Relaxed point defects in C9Nb4Al4Si2 (P-3m1)

Each is one defect in a periodic cell, named by the atoms that it adds and removes. Nearby atoms may have rearranged, and its site needn't be the most stable one. Unless it was free, the lattice is the bulk crystal's, which may come from another functional.

Cu in place of one Nb atom (Al28C63CuNb27Si14), relaxed in r2SCAN:
133
Lattice="-8.0238 -2.7795 0 14.4428 -2.7795 0 16.0476 5.5591 23.6303" pbc="T T T"
C -4.81 -2.779 0.013
C -1.604 -2.781 0.013
C 1.601 -2.769 0.005
C 4.815 -2.777 0.013
C 8.02 -2.788 0.005
C 11.246 -2.779 0.005
C 0.002 0.001 0.013
Nb -0.01 -3.784 1.293
Nb 3.148 -3.656 1.294
Nb 6.409 -3.73 1.34
Nb 9.704 -3.676 1.294
Nb -1.577 -0.922 1.341
Nb 1.592 -0.904 1.34
Nb 4.816 -0.926 1.349
C 8.062 -4.617 2.558
C -3.213 -1.851 2.583
C -0.004 -1.891 2.559
C 3.213 -1.857 2.582
C 9.63 -1.852 2.576
C 6.425 -1.848 2.582
C 12.809 -1.828 2.559
Cu 14.446 -2.777 3.481
Nb 1.602 -2.754 3.812
Nb 4.851 -2.812 3.84
Nb 8.005 -2.795 3.812
Nb 11.259 -2.788 3.813
Nb 3.164 -0.016 3.843
Nb 6.431 0.05 3.841
C 9.608 -3.709 5.198
C 6.42 -3.633 5.217
C -1.665 -0.962 5.216
C 1.67 -0.96 5.217
C 4.816 -0.925 5.209
C 8.033 -0.904 5.197
C 11.25 -0.942 5.198
Al 3.238 -1.877 6.131
Al 9.63 -1.852 6.108
Al 12.901 -1.895 6.066
Al 15.981 -1.883 6.066
Al 0.009 -1.778 6.066
Al 6.429 -1.816 6.13
Al 4.781 0.917 6.13
C 3.219 -1.858 8.094
C 9.63 -1.852 8.075
C 12.842 -1.853 8.057
C 16.047 -1.853 8.058
C 6.422 -1.842 8.094
C 4.807 0.924 8.094
C 8.026 0.93 8.057
Si 1.604 -0.924 8.659
Si 4.816 -0.925 8.68
Si 8.029 -0.915 8.663
Si 11.243 -0.934 8.663
Si 14.445 -0.928 8.658
Si 17.643 -0.927 8.663
Si 6.423 1.856 8.658
C 4.816 -0.925 10.546
C 8.029 -0.921 10.534
C 11.238 -0.93 10.534
C 14.445 -0.926 10.53
C 17.649 -0.925 10.534
C 6.421 1.854 10.53
C 9.63 1.854 10.531
Al 9.63 -1.852 10.876
Al 12.842 -1.853 10.878
Al 16.047 -1.853 10.878
Al 4.814 0.931 10.87
Al 8.026 0.931 10.878
Al 11.233 0.924 10.871
Al 14.449 0.928 10.871
Al 8.026 -0.925 12.737
Al 11.236 -0.926 12.737
Al 14.445 -0.923 12.739
Al 17.653 -0.925 12.737
Al 6.419 1.853 12.739
Al 9.632 1.853 12.739
Al 12.84 1.854 12.73
C 12.841 -1.852 13.096
C 16.049 -1.852 13.096
C 4.815 0.928 13.097
C 8.026 0.929 13.096
C 11.236 0.927 13.097
C 14.445 0.929 13.097
C 17.654 0.928 13.097
Si 16.049 -1.852 14.96
Si 4.815 0.927 14.96
Si 8.026 0.928 14.96
Si 11.236 0.927 14.96
Si 14.445 0.929 14.96
Si 17.654 0.928 14.96
Si 20.864 0.927 14.96
C 14.445 -0.926 15.558
C 17.654 -0.925 15.559
C 6.421 1.854 15.559
C 9.63 1.854 15.558
C 12.84 1.854 15.559
C 16.05 1.855 15.559
C 19.259 1.854 15.559
Al 17.654 -0.929 17.524
Al 6.42 1.856 17.524
Al 9.63 1.852 17.524
Al 12.84 1.854 17.523
Al 16.047 1.857 17.524
Al 19.263 1.855 17.523
Al 22.471 1.854 17.524
C 8.026 0.927 18.44
C 11.235 0.929 18.437
C 14.444 0.926 18.437
C 17.655 0.928 18.437
C 20.864 0.928 18.44
C 24.073 0.927 18.44
C 12.841 3.707 18.437
Nb 16.058 0.013 19.845
Nb 19.245 0.003 19.845
Nb 8.026 2.781 19.841
Nb 11.233 2.77 19.845
Nb 14.437 2.788 19.845
Nb 17.66 2.767 19.845
Nb 20.874 2.784 19.845
C 22.464 1.845 21.077
C 25.676 1.848 21.072
C 9.625 1.862 21.077
C 12.84 1.854 21.077
C 16.046 1.859 21.072
C 19.266 1.855 21.071
C 14.455 4.634 21.077
Nb 17.654 0.927 22.309
Nb 20.838 0.917 22.327
Nb 24.078 0.956 22.327
Nb 12.844 3.696 22.313
Nb 16.072 3.689 22.327
Nb 19.266 3.716 22.312
Nb 22.458 3.708 22.312

Cu in place of one Al atom (Al27C63CuNb28Si14), relaxed in r2SCAN:
133
Lattice="-8.0238 -2.7795 0 14.4428 -2.7795 0 16.0476 5.5591 23.6303" pbc="T T T"
C 6.424 -5.556 0.008
C -4.815 -2.777 0.008
C -1.603 -2.779 0.009
C 1.602 -2.779 0.005
C 4.819 -2.774 0.005
C 8.026 -2.782 0.008
C 11.238 -2.782 0.005
Nb 0 -3.723 1.313
Nb 3.212 -3.705 1.292
Nb 6.412 -3.707 1.341
Nb 9.634 -3.696 1.34
Nb -1.586 -0.918 1.313
Nb 1.613 -0.932 1.34
Nb 4.802 -0.915 1.313
C 8.026 -4.631 2.582
C -3.204 -1.854 2.568
C -0.002 -1.854 2.567
C 9.625 -1.85 2.566
C 12.842 -1.858 2.566
C 3.216 -1.847 2.566
C 6.421 -1.848 2.568
Nb 1.608 -2.807 3.785
Nb 4.791 -2.765 3.786
Nb 11.26 -2.763 3.785
Nb 6.421 0.001 3.791
Nb 8.025 -2.826 3.862
Nb 14.486 -2.755 3.861
Nb 3.17 0.025 3.862
C 9.677 -3.679 5.154
C 1.606 -0.978 5.154
C -1.593 -0.925 5.203
C 4.812 -0.918 5.203
C 8.022 -0.933 5.203
C 11.235 -0.925 5.196
C 14.4 -0.898 5.154
Al 6.422 -1.864 6.117
Al 9.625 -1.868 6.115
Cu 16.049 -1.852 6.052
Al 0.013 -1.845 6.117
Al 3.2 -1.839 6.115
Al 12.857 -1.848 6.115
Al 4.805 0.933 6.117
C 3.21 -1.854 8.078
C 6.419 -1.852 8.079
C 9.633 -1.852 8.078
C 16.049 -1.852 8.093
C 12.838 -1.85 8.078
C 4.817 0.929 8.079
C 8.027 0.926 8.079
Si 1.606 -0.908 8.654
Si 4.816 -0.926 8.665
Si 8.026 -0.926 8.665
Si 11.235 -0.926 8.667
Si 14.46 -0.934 8.654
Si 17.639 -0.934 8.654
Si 6.421 1.855 8.665
C 4.815 -0.925 10.533
C 8.025 -0.926 10.533
C 11.235 -0.925 10.535
C 14.441 -0.924 10.535
C 17.657 -0.923 10.535
C 6.422 1.854 10.533
C 9.631 1.851 10.535
Al 9.63 -1.852 10.875
Al 12.839 -1.852 10.875
Al 16.049 -1.852 10.851
Al 4.816 0.929 10.873
Al 8.026 0.927 10.873
Al 11.235 0.927 10.875
Al 14.443 0.927 10.872
Al 8.025 -0.926 12.737
Al 11.235 -0.925 12.737
Al 14.448 -0.927 12.729
Al 17.651 -0.927 12.728
Al 6.421 1.854 12.737
Al 9.63 1.858 12.729
Al 12.839 1.854 12.737
C 12.841 -1.851 13.096
C 16.049 -1.852 13.1
C 4.815 0.928 13.096
C 8.026 0.928 13.096
C 11.234 0.928 13.096
C 14.444 0.927 13.096
C 17.654 0.926 13.096
Si 16.049 -1.852 14.96
Si 4.815 0.928 14.959
Si 8.026 0.928 14.959
Si 11.234 0.928 14.959
Si 14.444 0.927 14.959
Si 17.654 0.927 14.959
Si 20.864 0.928 14.959
C 14.445 -0.925 15.559
C 17.654 -0.925 15.559
C 6.421 1.854 15.557
C 9.63 1.854 15.559
C 12.839 1.854 15.557
C 16.049 1.854 15.557
C 19.259 1.854 15.557
Al 17.654 -0.925 17.523
Al 6.42 1.853 17.522
Al 9.631 1.854 17.523
Al 12.841 1.854 17.522
Al 16.049 1.855 17.522
Al 19.259 1.854 17.523
Al 22.469 1.854 17.523
C 8.026 0.928 18.437
C 11.235 0.928 18.437
C 14.445 0.927 18.437
C 17.654 0.927 18.437
C 20.864 0.928 18.437
C 24.073 0.928 18.44
C 12.839 3.707 18.437
Nb 16.051 0.007 19.84
Nb 19.259 -0.004 19.845
Nb 8.02 2.779 19.84
Nb 11.239 2.777 19.84
Nb 14.445 2.781 19.848
Nb 17.651 2.783 19.845
Nb 20.867 2.783 19.845
C 16.05 1.849 21.074
C 9.632 1.856 21.076
C 12.836 1.856 21.074
C 19.259 1.854 21.069
C 22.47 1.852 21.076
C 25.675 1.854 21.076
C 14.449 4.637 21.074
Nb 17.655 0.929 22.311
Nb 20.862 0.927 22.311
Nb 24.074 0.928 22.316
Nb 12.845 3.708 22.312
Nb 16.049 3.702 22.312
Nb 19.261 3.706 22.31
Nb 22.465 3.71 22.312

Cu in place of one Si atom (Al28C63CuNb28Si13, net moment 2.8 μB), relaxed in r2SCAN:
133
Lattice="-8.0238 -2.7795 0 14.4428 -2.7795 0 16.0476 5.5591 23.6303" pbc="T T T"
C -4.814 -2.779 0
C -1.605 -2.78 0
C 1.605 -2.78 0
C 4.815 -2.78 0
C 8.024 -2.78 0
C 11.233 -2.78 0
C 0 0 0
Nb 0 -3.704 1.325
Nb 3.208 -3.707 1.325
Nb 6.419 -3.706 1.326
Nb 9.628 -3.706 1.324
Nb -1.604 -0.926 1.324
Nb 1.606 -0.927 1.325
Nb 4.814 -0.927 1.324
C 8.023 -4.632 2.56
C -3.21 -1.853 2.559
C 0 -1.852 2.559
C 3.21 -1.853 2.559
C 6.419 -1.854 2.56
C 9.628 -1.853 2.559
C 12.839 -1.853 2.56
Nb 1.605 -2.78 3.79
Nb 4.809 -2.778 3.791
Nb 8.028 -2.776 3.791
Nb 11.237 -2.78 3.791
Nb 0.001 -0.005 3.791
Nb 3.208 0.003 3.791
Nb 6.417 -0.003 3.791
C 9.631 -3.704 5.193
C -1.605 -0.929 5.193
C 1.604 -0.928 5.192
C 4.812 -0.925 5.193
C 8.025 -0.926 5.192
C 11.232 -0.925 5.192
C 14.443 -0.927 5.207
Al -0.002 -1.856 6.111
Al 3.208 -1.85 6.111
Al 6.418 -1.854 6.111
Al 9.632 -1.853 6.111
Al 12.839 -1.853 6.111
Al 16.047 -1.852 6.111
Al 4.814 0.927 6.116
C 3.218 -1.876 8.076
C 12.703 -1.936 8.055
C 16.186 -1.928 8.055
C 9.604 -1.849 8.076
C 6.415 -1.695 8.055
C 4.814 0.927 8.081
C 8.039 0.946 8.076
Cu 14.443 -0.927 8.607
Si 1.624 -0.941 8.677
Si 4.797 -0.917 8.678
Si 8.027 -0.903 8.677
Si 11.211 -0.936 8.677
Si 17.669 -0.917 8.678
Si 6.419 1.834 8.678
C 4.804 -0.923 10.54
C 8.029 -0.918 10.54
C 11.224 -0.926 10.54
C 17.661 -0.919 10.54
C 6.421 1.842 10.54
C 9.633 1.845 10.54
C 14.443 -0.927 10.568
Al 12.829 -1.86 10.833
Al 16.058 -1.858 10.833
Al 14.442 0.938 10.833
Al 9.624 -1.852 10.902
Al 4.814 0.927 10.9
Al 8.027 0.93 10.902
Al 11.235 0.922 10.902
Al 8.019 -0.928 12.745
Al 11.237 -0.93 12.745
Al 17.648 -0.928 12.745
Al 6.42 1.857 12.745
Al 9.63 1.858 12.745
Al 12.841 1.85 12.745
Al 14.443 -0.927 12.754
C 12.837 -1.854 13.102
C 16.049 -1.853 13.102
C 4.814 0.927 13.096
C 8.025 0.928 13.096
C 11.234 0.925 13.096
C 14.443 0.928 13.102
C 17.651 0.927 13.096
Si 16.047 -1.852 14.966
Si 4.814 0.927 14.959
Si 8.024 0.927 14.959
Si 11.233 0.926 14.959
Si 14.443 0.926 14.966
Si 17.652 0.927 14.959
Si 20.863 0.927 14.966
C 14.443 -0.927 15.563
C 17.653 -0.926 15.557
C 6.419 1.852 15.557
C 9.629 1.852 15.558
C 12.837 1.853 15.557
C 16.048 1.853 15.558
C 19.257 1.853 15.558
Al 17.653 -0.926 17.522
Al 6.419 1.853 17.522
Al 9.629 1.853 17.522
Al 12.838 1.853 17.522
Al 16.048 1.853 17.522
Al 19.257 1.853 17.522
Al 22.467 1.853 17.526
C 8.024 0.927 18.434
C 11.233 0.926 18.434
C 14.443 0.927 18.434
C 17.652 0.927 18.434
C 20.861 0.926 18.434
C 24.072 0.926 18.434
C 12.838 3.706 18.433
Nb 16.048 0 19.841
Nb 19.258 -0.001 19.841
Nb 8.023 2.779 19.841
Nb 11.234 2.78 19.841
Nb 14.442 2.779 19.841
Nb 17.652 2.78 19.841
Nb 20.862 2.78 19.841
C 9.629 1.853 21.071
C 12.838 1.853 21.072
C 16.048 1.853 21.071
C 19.257 1.853 21.071
C 22.467 1.853 21.072
C 25.676 1.853 21.072
C 14.443 4.633 21.072
Nb 17.653 0.926 22.306
Nb 20.862 0.927 22.305
Nb 24.071 0.926 22.305
Nb 12.838 3.706 22.305
Nb 16.047 3.706 22.306
Nb 19.257 3.707 22.306
Nb 22.467 3.706 22.305

Cu in place of one C atom (Al28C62CuNb28Si14), relaxed in r2SCAN:
133
Lattice="-8.0238 -2.7795 0 14.4428 -2.7795 0 16.0476 5.5591 23.6303" pbc="T T T"
Cu -8.022 -2.779 0.001
C -4.807 -2.775 0.002
C -1.602 -2.786 0.002
C 1.613 -2.782 -0.001
C 4.81 -2.775 0.002
C 8.025 -2.771 -0.001
C 11.229 -2.783 -0.001
Nb 0.033 -3.686 1.333
Nb 3.212 -3.741 1.333
Nb 9.599 -3.688 1.332
Nb 4.816 -0.926 1.303
Nb 6.426 -3.558 1.411
Nb -1.732 -0.995 1.412
Nb 1.731 -1.003 1.412
C 8.024 -4.64 2.569
C -3.24 -1.87 2.6
C 3.243 -1.871 2.6
C 9.63 -1.852 2.572
C -0.005 -1.846 2.569
C 6.421 -1.815 2.6
C 12.848 -1.849 2.569
Nb 1.589 -2.792 3.82
Nb 4.784 -2.788 3.83
Nb 8.047 -2.787 3.82
Nb 11.232 -2.756 3.82
Nb 0.002 0 3.789
Nb 3.22 0.034 3.83
Nb 6.445 -0.022 3.829
C 9.628 -3.706 5.222
C -1.6 -0.924 5.214
C 1.604 -0.923 5.214
C 4.816 -0.925 5.222
C 8.026 -0.923 5.222
C 11.237 -0.927 5.222
C 14.444 -0.929 5.214
Al 6.418 -1.859 6.127
Al 9.63 -1.852 6.133
Al 12.849 -1.858 6.127
Al 16.04 -1.857 6.127
Al 0.003 -1.841 6.127
Al 3.206 -1.846 6.127
Al 4.824 0.929 6.127
C 3.211 -1.852 8.088
C 6.421 -1.853 8.088
C 9.63 -1.852 8.091
C 12.841 -1.852 8.088
C 16.049 -1.852 8.088
C 4.817 0.928 8.088
C 8.025 0.928 8.088
Si 1.607 -0.926 8.682
Si 4.816 -0.925 8.681
Si 8.025 -0.926 8.681
Si 11.235 -0.925 8.681
Si 14.445 -0.925 8.683
Si 17.654 -0.926 8.681
Si 6.421 1.854 8.683
C 4.816 -0.925 10.54
C 8.025 -0.925 10.541
C 11.236 -0.925 10.541
C 14.445 -0.925 10.542
C 17.654 -0.926 10.541
C 6.421 1.854 10.542
C 9.63 1.854 10.542
Al 9.631 -1.852 10.887
Al 12.84 -1.852 10.89
Al 16.05 -1.852 10.89
Al 4.816 0.927 10.89
Al 8.025 0.928 10.89
Al 11.236 0.928 10.89
Al 14.444 0.928 10.89
Al 8.026 -0.926 12.742
Al 11.235 -0.926 12.742
Al 14.445 -0.925 12.742
Al 17.654 -0.925 12.742
Al 6.421 1.854 12.742
Al 9.63 1.854 12.742
Al 12.84 1.854 12.745
C 12.84 -1.852 13.09
C 16.05 -1.852 13.09
C 4.816 0.928 13.09
C 8.025 0.928 13.09
C 11.235 0.927 13.09
C 14.445 0.927 13.09
C 17.654 0.928 13.091
Si 16.05 -1.852 14.949
Si 8.025 0.928 14.949
Si 20.864 0.928 14.949
Si 4.816 0.928 14.95
Si 11.235 0.927 14.95
Si 14.445 0.928 14.95
Si 17.654 0.928 14.951
C 14.445 -0.926 15.544
C 17.654 -0.926 15.544
C 6.421 1.855 15.544
C 9.63 1.854 15.544
C 12.84 1.854 15.541
C 16.049 1.855 15.544
C 19.26 1.854 15.544
Al 17.646 -0.927 17.505
Al 19.264 1.848 17.504
Al 22.468 1.843 17.505
Al 6.431 1.859 17.505
Al 9.621 1.86 17.505
Al 12.84 1.854 17.499
Al 16.052 1.862 17.504
C 8.026 0.931 18.418
C 11.233 0.929 18.41
C 14.444 0.925 18.41
C 17.654 0.928 18.409
C 20.866 0.926 18.418
C 24.07 0.926 18.418
C 12.842 3.708 18.41
Nb 16.025 0.024 19.802
Nb 19.251 -0.032 19.802
Nb 8.026 2.78 19.843
Nb 11.238 2.758 19.812
Nb 14.423 2.789 19.812
Nb 17.687 2.79 19.802
Nb 20.882 2.795 19.812
C 16.049 1.817 21.031
C 19.227 1.873 21.031
C 25.71 1.872 21.032
C 22.475 1.848 21.063
C 9.622 1.851 21.063
C 12.84 1.854 21.06
C 14.446 4.642 21.063
Nb 20.739 1.005 22.22
Nb 24.202 0.997 22.22
Nb 16.045 3.56 22.22
Nb 17.654 0.927 22.328
Nb 12.871 3.689 22.299
Nb 19.258 3.743 22.299
Nb 22.438 3.688 22.299
